Relaxed surfaces of TiTe3 (P21/m)

Miller indices refer to the conventional cell with roughly a = 6.0 Å, b = 3.8 Å, c = 10.3 Å, beta = 96.1°. A slab's termination, or an adsorbate's site, needn't be the most stable one. Unless it was free, the lattice is the bulk crystal's, which may come from another functional.

A (001) slab (6 Te and 2 Ti atoms), relaxed in RPBE:
8
Lattice="3.7563 0 0 0 5.8926 0 0 0 21.3027" pbc="T T F"
Te 2.817 3.649 7.261
Te 2.817 0.839 7.374
Ti 0.939 2.282 8.956
Te 0.939 5.168 10.178
Te 2.817 2.272 11.125
Ti 2.817 5.158 12.346
Te 0.939 0.708 13.929
Te 0.939 3.791 14.041

A (001) slab with H added as an adsorbate (1 H, 12 Te and 4 Ti atoms), relaxed in RPBE with the first 8 atoms held:
17
Lattice="3.7563 5.8926 0 -3.7563 5.8926 0 0 0 21.3027" pbc="T T F"
Te -0.939 3.649 6.011
Te -0.939 9.541 6.011
Te -0.939 6.732 6.124
Te 2.817 6.732 6.124
Ti 0.939 2.282 7.706
Ti 0.939 8.175 7.706
Te -2.817 5.168 8.928
Te 0.939 5.168 8.928
Te -0.939 8.449 9.765
Te -0.939 2.204 9.892
H -0.939 6.965 10.776
Ti 2.817 5.129 11.138
Ti -0.939 4.926 11.165
Te 0.965 3.6 12.797
Te -2.803 6.443 12.797
Te 0.924 6.443 12.797
Te 0.913 9.493 12.797

A (001) slab with H added as an adsorbate (1 H, 12 Te and 4 Ti atoms), relaxed in RPBE with the first 8 atoms held:
17
Lattice="3.7563 5.8926 0 -3.7563 5.8926 0 0 0 21.3027" pbc="T T F"
Te -0.939 3.649 6.011
Te -0.939 9.541 6.011
Te -0.939 6.732 6.124
Te 2.817 6.732 6.124
Ti 0.939 2.282 7.706
Ti 0.939 8.175 7.706
Te -2.817 5.168 8.928
Te 0.939 5.168 8.928
Te -0.938 2.28 9.851
Te -0.94 8.173 9.851
Ti -0.887 5.086 11.099
Ti 2.765 5.086 11.099
Te -2.817 6.701 12.476
Te 0.939 6.604 12.734
Te 0.939 9.62 12.707
Te 0.939 3.782 12.884
H -2.817 6.426 14.154

A (001) slab with H added as an adsorbate (1 H, 12 Te and 4 Ti atoms), relaxed in RPBE with the first 8 atoms held:
17
Lattice="3.7563 5.8926 0 -3.7563 5.8926 0 0 0 21.3027" pbc="T T F"
Te -0.939 3.649 6.011
Te -0.939 9.541 6.011
Te -0.939 6.732 6.124
Te 2.817 6.732 6.124
Ti 0.939 2.282 7.706
Ti 0.939 8.175 7.706
Te -2.817 5.168 8.928
Te 0.939 5.168 8.928
Te -0.939 2.267 9.853
Te -0.939 8.147 9.877
Ti 2.817 5.102 11.093
Ti -0.939 5.176 11.055
H -0.939 9.773 12.56
Te -2.827 6.57 12.717
Te 0.948 6.57 12.717
Te 0.768 3.732 12.862
Te 1.11 9.624 12.862
